Relaxed structures: P63/mmc CaIn2P2(0001) on Pm-3m BaSnO3(100)

6 cells of CaIn2P2(0001) on 5 of BaSnO3(100), with [11-20] along [010]; the film is strained by +2.2% and −1.7% in the plane and −0.1% along its normal. The learned potential PET-MAD placed the film on the substrate, for up to three pairs of terminations. DFT then relaxed up to 6 Å on each side of the interface, with the rest of the substrate held and the rest of the film rigid, and the same atoms of each slab alone.

The interface (25 Ba, 18 Ca, 36 In, 75 O, 36 P and 25 Sn atoms), relaxed in r2SCAN+rVV10:
215
Lattice="4.1233 0 0 0 20.6164 0 0 0 57.6" pbc="T T F"
O 2.059 2.06 6.602
O 2.059 6.183 6.602
O 2.059 10.307 6.602
O 2.059 14.43 6.602
O 2.059 18.553 6.602
Ba 0.001 -0.001 6.726
Ba 0.001 4.122 6.726
Ba 0.001 8.245 6.726
Ba 0.001 12.369 6.726
Ba 0.001 16.492 6.726
Sn 2.061 2.059 8.641
Sn 2.061 6.183 8.641
Sn 2.061 10.306 8.641
Sn 2.061 14.429 8.641
Sn 2.061 18.552 8.641
O 2.062 -0.002 8.662
O 0 2.06 8.662
O 2.062 4.122 8.662
O 0 6.183 8.662
O 2.062 8.245 8.662
O 0 10.307 8.662
O 2.062 12.368 8.662
O 0 14.43 8.662
O 2.062 16.491 8.662
O 0 18.553 8.662
O 2.061 2.062 10.711
Ba 4.121 4.12 10.74
O 2.061 6.185 10.711
Ba 4.121 8.244 10.74
O 2.061 10.309 10.711
Ba 4.121 12.367 10.74
O 2.061 14.432 10.711
Ba 4.121 16.49 10.74
O 2.061 18.555 10.711
Ba 4.121 20.614 10.74
O 2.062 0 12.775
O 0 2.062 12.775
Sn 2.062 2.062 12.775
O 2.062 4.123 12.775
O 0 6.185 12.775
Sn 2.062 6.185 12.775
O 2.062 8.246 12.775
O 0 10.308 12.775
Sn 2.062 10.308 12.775
O 2.062 12.37 12.775
O 0 14.431 12.775
Sn 2.062 14.431 12.775
O 2.062 16.493 12.775
O 0 18.555 12.775
Sn 2.062 18.555 12.775
Ba 0 0 14.836
O 2.062 2.062 14.836
Ba 0 4.123 14.836
O 2.062 6.185 14.836
Ba 0 8.246 14.836
O 2.062 10.308 14.836
Ba 0 12.37 14.836
O 2.062 14.431 14.836
Ba 0 16.493 14.836
O 2.062 18.555 14.836
O 2.062 0 16.898
O 0 2.062 16.898
Sn 2.062 2.062 16.898
O 2.062 4.123 16.898
O 0 6.185 16.898
Sn 2.062 6.185 16.898
O 2.062 8.246 16.898
O 0 10.308 16.898
Sn 2.062 10.308 16.898
O 2.062 12.37 16.898
O 0 14.431 16.898
Sn 2.062 14.431 16.898
O 2.062 16.493 16.898
O 0 18.555 16.898
Sn 2.062 18.555 16.898
Ba 0 0 18.959
O 2.062 2.062 18.959
Ba 0 4.123 18.959
O 2.062 6.185 18.959
Ba 0 8.246 18.959
O 2.062 10.308 18.959
Ba 0 12.37 18.959
O 2.062 14.431 18.959
Ba 0 16.493 18.959
O 2.062 18.555 18.959
O 2.062 8.251 20.937
O 2.062 4.075 21.042
O 0 6.15 20.962
Sn 2.062 6.191 20.994
Sn 2.062 10.296 20.998
O 0 10.359 21.004
O 2.062 12.394 21.02
Sn 2.062 14.436 21.028
O 0 14.464 21.042
O 2.062 16.518 21.039
Sn 2.062 18.551 21.031
O 0 1.969 21.11
Sn 2.062 2.047 21.052
O 0 18.581 21.107
O 2.062 20.59 21.08
O 2.062 6.229 22.996
O 2.062 10.279 23.032
Ba 0 12.373 23
Ba 0 4.256 23.083
Ba 0 8.191 23.069
O 2.062 14.576 23.124
Ba 0 16.421 23.059
Ba 0 20.586 23.11
O 2.062 1.818 23.204
O 2.062 18.547 23.199
O 2.062 12.316 24.714
O 2.062 4.169 24.848
O 0 6.199 24.865
O 2.062 8.318 24.929
Sn 2.062 6.241 25.116
Sn 2.062 10.309 25.075
Sn 2.062 2.219 25.206
Sn 2.062 14.285 25.228
O 0.001 14.786 25.203
Sn 2.062 18.446 25.223
O 0.001 18.209 25.387
O 0 10.347 25.639
O 2.062 20.438 25.62
O 0.001 2.21 25.716
O 2.062 16.465 25.684
In 0.001 16.502 26.927
In 0.001 3.056 27.706
In 0.002 9.933 27.716
In 2.063 6.546 27.798
In 2.063 20.32 27.771
In 2.063 13.496 27.857
P 2.063 17.892 28.445
P 2.063 4.133 28.818
P 2.063 11.098 28.791
P 0.002 0.784 28.872
P 0.002 7.687 28.934
P 0.002 14.691 28.891
Ca 0.002 18.979 30.425
Ca 0.002 5.364 30.647
Ca 0.002 12.288 30.605
Ca 2.063 15.742 30.609
Ca 2.063 1.896 30.705
Ca 2.063 8.822 30.681
P 0.002 3.074 32.391
P 2.063 6.51 32.391
P 0.002 9.946 32.391
P 2.063 13.382 32.391
P 0.002 16.818 32.391
P 2.063 20.254 32.391
In 0 0.759 33.563
In 2.062 4.195 33.563
In 0 7.631 33.563
In 2.062 11.067 33.563
In 0 14.503 33.563
In 2.062 17.94 33.563
In 0.002 0.753 36.343
In 2.063 4.189 36.343
In 0.002 7.625 36.343
In 2.063 11.061 36.343
In 0.002 14.497 36.343
In 2.063 17.933 36.343
P 0.002 3.067 37.515
P 2.063 6.503 37.515
P 0.002 9.94 37.515
P 2.063 13.376 37.515
P 0.002 16.812 37.515
P 2.063 20.248 37.515
Ca 2.064 1.929 39.303
Ca 0.002 5.365 39.303
Ca 2.064 8.801 39.303
Ca 0.002 12.237 39.303
Ca 2.064 15.673 39.303
Ca 0.002 19.109 39.303
P 0.002 0.786 41.092
P 2.063 4.222 41.092
P 0.002 7.658 41.092
P 2.063 11.094 41.092
P 0.002 14.53 41.092
P 2.063 17.966 41.092
In 0.003 3.1 42.266
In 2.064 6.536 42.266
In 0.003 9.972 42.266
In 2.064 13.408 42.266
In 0.003 16.844 42.266
In 2.064 20.28 42.266
In 0.002 3.106 45.049
In 2.064 6.542 45.049
In 0.002 9.978 45.049
In 2.064 13.415 45.049
In 0.002 16.851 45.049
In 2.064 20.287 45.049
P 0.002 0.792 46.223
P 2.063 4.228 46.223
P 0.002 7.664 46.223
P 2.063 11.1 46.223
P 0.002 14.536 46.223
P 2.063 17.973 46.223
Ca 2.066 1.922 48.038
Ca 0.004 5.358 48.038
Ca 2.066 8.794 48.038
Ca 0.004 12.23 48.038
Ca 2.066 15.666 48.038
Ca 0.004 19.102 48.038
P 0.003 3.049 49.767
P 2.065 6.485 49.767
P 0.003 9.921 49.767
P 2.065 13.357 49.767
P 0.003 16.793 49.767
P 2.065 20.229 49.767
In 0 0.725 51.013
In 2.062 4.161 51.013
In 0 7.597 51.013
In 2.062 11.033 51.013
In 0 14.469 51.013
In 2.062 17.905 51.013

The strained slab of P63/mmc CaIn2P2(0001) alone (18 Ca, 36 In and 36 P atoms), relaxed in r2SCAN+rVV10:
90
Lattice="4.1233 0 0 0 20.6164 0 0 0 38.4" pbc="T T F"
In 2.069 6.68 7.202
In 2.069 13.552 7.202
In 2.068 20.424 7.202
In 0.007 2.996 8.322
In 0.007 9.868 8.322
In 0.007 16.74 8.321
P 2.069 4.335 8.814
P 2.069 11.207 8.814
P 2.069 18.079 8.813
P 0.007 0.666 8.992
P 0.007 7.539 8.992
P 0.007 14.411 8.992
Ca 2.069 1.809 10.758
Ca 0.007 5.375 10.77
Ca 2.069 8.681 10.757
Ca 0.007 12.247 10.769
Ca 2.068 15.553 10.757
Ca 0.007 19.119 10.769
P 0.007 3.013 12.55
P 2.069 6.449 12.55
P 0.007 9.885 12.55
P 2.069 13.321 12.55
P 0.007 16.757 12.55
P 2.069 20.193 12.55
In 0.006 0.698 13.722
In 2.068 4.134 13.722
In 0.006 7.571 13.722
In 2.068 11.007 13.722
In 0.006 14.443 13.722
In 2.068 17.879 13.722
In 0.007 0.692 16.502
In 2.069 4.128 16.502
In 0.007 7.564 16.502
In 2.069 11.001 16.502
In 0.007 14.437 16.502
In 2.069 17.873 16.502
P 0.008 3.006 17.674
P 2.069 6.442 17.674
P 0.008 9.879 17.674
P 2.069 13.315 17.674
P 0.008 16.751 17.674
P 2.069 20.187 17.674
Ca 2.069 1.868 19.462
Ca 0.008 5.304 19.462
Ca 2.069 8.74 19.462
Ca 0.008 12.176 19.462
Ca 2.069 15.612 19.462
Ca 0.008 19.049 19.462
P 0.007 0.725 21.25
P 2.069 4.161 21.25
P 0.007 7.597 21.25
P 2.069 11.033 21.25
P 0.007 14.469 21.25
P 2.069 17.905 21.25
In 0.008 3.039 22.425
In 2.07 6.475 22.425
In 0.008 9.911 22.425
In 2.07 13.347 22.425
In 0.008 16.783 22.425
In 2.07 20.219 22.425
In 0.008 3.045 25.208
In 2.069 6.481 25.208
In 0.008 9.918 25.208
In 2.069 13.354 25.208
In 0.008 16.79 25.208
In 2.069 20.226 25.208
P 0.007 0.731 26.382
P 2.069 4.167 26.382
P 0.007 7.603 26.382
P 2.069 11.039 26.382
P 0.007 14.476 26.382
P 2.069 17.912 26.382
Ca 2.072 1.861 28.197
Ca 0.01 5.297 28.197
Ca 2.072 8.733 28.197
Ca 0.01 12.169 28.197
Ca 2.072 15.605 28.197
Ca 0.01 19.041 28.197
P 0.009 2.988 29.926
P 2.071 6.424 29.926
P 0.009 9.86 29.926
P 2.071 13.296 29.926
P 0.009 16.732 29.926
P 2.071 20.168 29.926
In 0.006 0.664 31.172
In 2.068 4.1 31.172
In 0.006 7.536 31.172
In 2.068 10.972 31.172
In 0.006 14.408 31.172
In 2.068 17.844 31.172

The interface (25 Ba, 18 Ca, 36 In, 75 O, 36 P and 25 Sn atoms), relaxed in r2SCAN+rVV10:
215
Lattice="4.1233 0 0 0 20.6164 0 0 0 60.48" pbc="T T F"
O 2.064 -0.002 7.909
Sn 2.06 2.06 7.928
O 4.122 2.059 7.91
O 2.064 4.122 7.909
Sn 2.06 6.184 7.928
O 4.122 6.182 7.91
O 2.064 8.245 7.909
Sn 2.06 10.307 7.928
O 4.122 10.306 7.91
O 2.064 12.368 7.909
Sn 2.06 14.43 7.928
O 4.122 14.429 7.91
O 2.064 16.491 7.909
Sn 2.06 18.553 7.928
O 4.122 18.552 7.91
Ba 4.122 4.12 9.901
Ba 4.122 8.243 9.901
Ba 4.122 12.366 9.901
Ba 4.122 16.49 9.901
Ba 4.122 20.613 9.901
O 2.062 2.061 9.954
O 2.062 6.184 9.954
O 2.062 10.307 9.954
O 2.062 14.43 9.954
O 2.062 18.554 9.954
O 2.064 -0.002 12.011
O 0.001 2.061 12.01
Sn 2.062 2.06 12.016
O 2.064 4.122 12.011
O 0.001 6.184 12.01
Sn 2.062 6.183 12.016
O 2.064 8.245 12.011
O 0.001 10.308 12.01
Sn 2.062 10.306 12.016
O 2.064 12.368 12.011
O 0.001 14.431 12.01
Sn 2.062 14.43 12.016
O 2.064 16.491 12.011
O 0.001 18.554 12.01
Sn 2.062 18.553 12.016
Ba 0 0 14.071
O 2.062 2.062 14.071
Ba 0 4.123 14.071
O 2.062 6.185 14.071
Ba 0 8.246 14.071
O 2.062 10.308 14.071
Ba 0 12.37 14.071
O 2.062 14.431 14.071
Ba 0 16.493 14.071
O 2.062 18.555 14.071
O 2.062 0 16.132
O 0 2.062 16.132
Sn 2.062 2.062 16.132
O 2.062 4.123 16.132
O 0 6.185 16.132
Sn 2.062 6.185 16.132
O 2.062 8.246 16.132
O 0 10.308 16.132
Sn 2.062 10.308 16.132
O 2.062 12.37 16.132
O 0 14.431 16.132
Sn 2.062 14.431 16.132
O 2.062 16.493 16.132
O 0 18.555 16.132
Sn 2.062 18.555 16.132
Ba 0 0 18.194
O 2.062 2.062 18.194
Ba 0 4.123 18.194
O 2.062 6.185 18.194
Ba 0 8.246 18.194
O 2.062 10.308 18.194
Ba 0 12.37 18.194
O 2.062 14.431 18.194
Ba 0 16.493 18.194
O 2.062 18.555 18.194
O 2.062 0 20.256
O 0 2.062 20.256
Sn 2.062 2.062 20.256
O 2.062 4.123 20.256
O 0 6.185 20.256
Sn 2.062 6.185 20.256
O 2.062 8.246 20.256
O 0 10.308 20.256
Sn 2.062 10.308 20.256
O 2.062 12.37 20.256
O 0 14.431 20.256
Sn 2.062 14.431 20.256
O 2.062 16.493 20.256
O 0 18.555 20.256
Sn 2.062 18.555 20.256
Ba 4.12 0.005 22.285
Ba 0.018 4.126 22.283
O 2.086 6.101 22.29
Ba 0.009 8.242 22.272
O 2.06 10.369 22.287
Ba 4.12 12.362 22.277
O 2.054 14.508 22.347
Ba 4.109 16.487 22.288
O 2.078 1.99 22.364
O 2.037 18.574 22.374
O 2.087 8.235 24.227
O 0.043 6.132 24.263
Sn 2.105 6.187 24.325
Sn 2.063 10.275 24.322
O 4.122 10.312 24.251
Sn 2.093 2.055 24.444
O 2.08 4.057 24.411
O 2.03 12.42 24.364
Sn 2.041 14.44 24.42
Sn 2.013 18.56 24.448
O 0.033 2.004 24.523
O 4.105 14.481 24.485
O 2.02 16.517 24.487
O 4.073 18.571 24.521
O 2.059 20.613 24.532
Ba 4.056 12.167 26.242
Ba 0.013 4.268 26.327
O 2.135 6.175 26.308
O 2.039 10.341 26.312
Ba 4.115 0.029 26.382
Ba 0.163 8.18 26.357
Ba 4.054 16.486 26.379
O 2.096 14.554 26.601
O 1.921 18.549 26.677
O 2.191 1.987 26.753
In 1.773 14.468 28.725
In 1.542 18.605 28.834
In 2.529 1.892 28.933
In 0.724 5.613 29.284
In 2.592 8.62 29.268
In 0.675 12.022 29.563
P 3.369 20.082 29.707
P 0.578 16.506 29.818
P 0.528 2.894 30.119
P 0.593 9.748 30.565
P 2.748 6.388 30.746
P 2.825 13.287 30.744
Ca 2.818 17.643 31.927
Ca 0.668 0.627 32.128
Ca 2.722 4.047 32.147
Ca 2.701 10.887 32.237
Ca 0.678 7.499 32.296
Ca 0.738 14.358 32.3
P 2.749 1.737 33.962
P 0.688 5.173 33.962
P 2.749 8.609 33.962
P 0.688 12.045 33.962
P 2.749 15.482 33.962
P 0.688 18.918 33.962
In 0.686 2.859 35.133
In 2.748 6.295 35.133
In 0.686 9.731 35.133
In 2.748 13.167 35.133
In 0.686 16.603 35.133
In 2.748 20.039 35.133
In 0.687 2.853 37.914
In 2.749 6.289 37.914
In 0.687 9.725 37.914
In 2.749 13.161 37.914
In 0.687 16.597 37.914
In 2.749 20.033 37.914
P 2.749 1.731 39.086
P 0.688 5.167 39.086
P 2.749 8.603 39.086
P 0.688 12.039 39.086
P 2.749 15.475 39.086
P 0.688 18.911 39.086
Ca 0.688 0.593 40.874
Ca 2.749 4.029 40.874
Ca 0.688 7.465 40.874
Ca 2.749 10.901 40.874
Ca 0.688 14.337 40.874
Ca 2.749 17.773 40.874
P 0.687 2.886 42.662
P 2.749 6.322 42.662
P 0.687 9.758 42.662
P 2.749 13.194 42.662
P 0.687 16.63 42.662
P 2.749 20.066 42.662
In 2.75 1.764 43.837
In 0.688 5.2 43.837
In 2.75 8.636 43.837
In 0.688 12.072 43.837
In 2.75 15.508 43.837
In 0.688 18.944 43.837
In 2.749 1.77 46.62
In 0.688 5.206 46.62
In 2.749 8.642 46.62
In 0.688 12.078 46.62
In 2.749 15.514 46.62
In 0.688 18.95 46.62
P 0.688 2.892 47.794
P 2.749 6.328 47.794
P 0.688 9.764 47.794
P 2.749 13.2 47.794
P 0.688 16.636 47.794
P 2.749 20.072 47.794
Ca 0.69 0.586 49.609
Ca 2.752 4.022 49.609
Ca 0.69 7.458 49.609
Ca 2.752 10.894 49.609
Ca 0.69 14.33 49.609
Ca 2.752 17.766 49.609
P 2.751 1.712 51.337
P 0.689 5.149 51.337
P 2.751 8.585 51.337
P 0.689 12.021 51.337
P 2.751 15.457 51.337
P 0.689 18.893 51.337
In 0.686 2.824 52.584
In 2.748 6.26 52.584
In 0.686 9.696 52.584
In 2.748 13.132 52.584
In 0.686 16.569 52.584
In 2.748 20.005 52.584
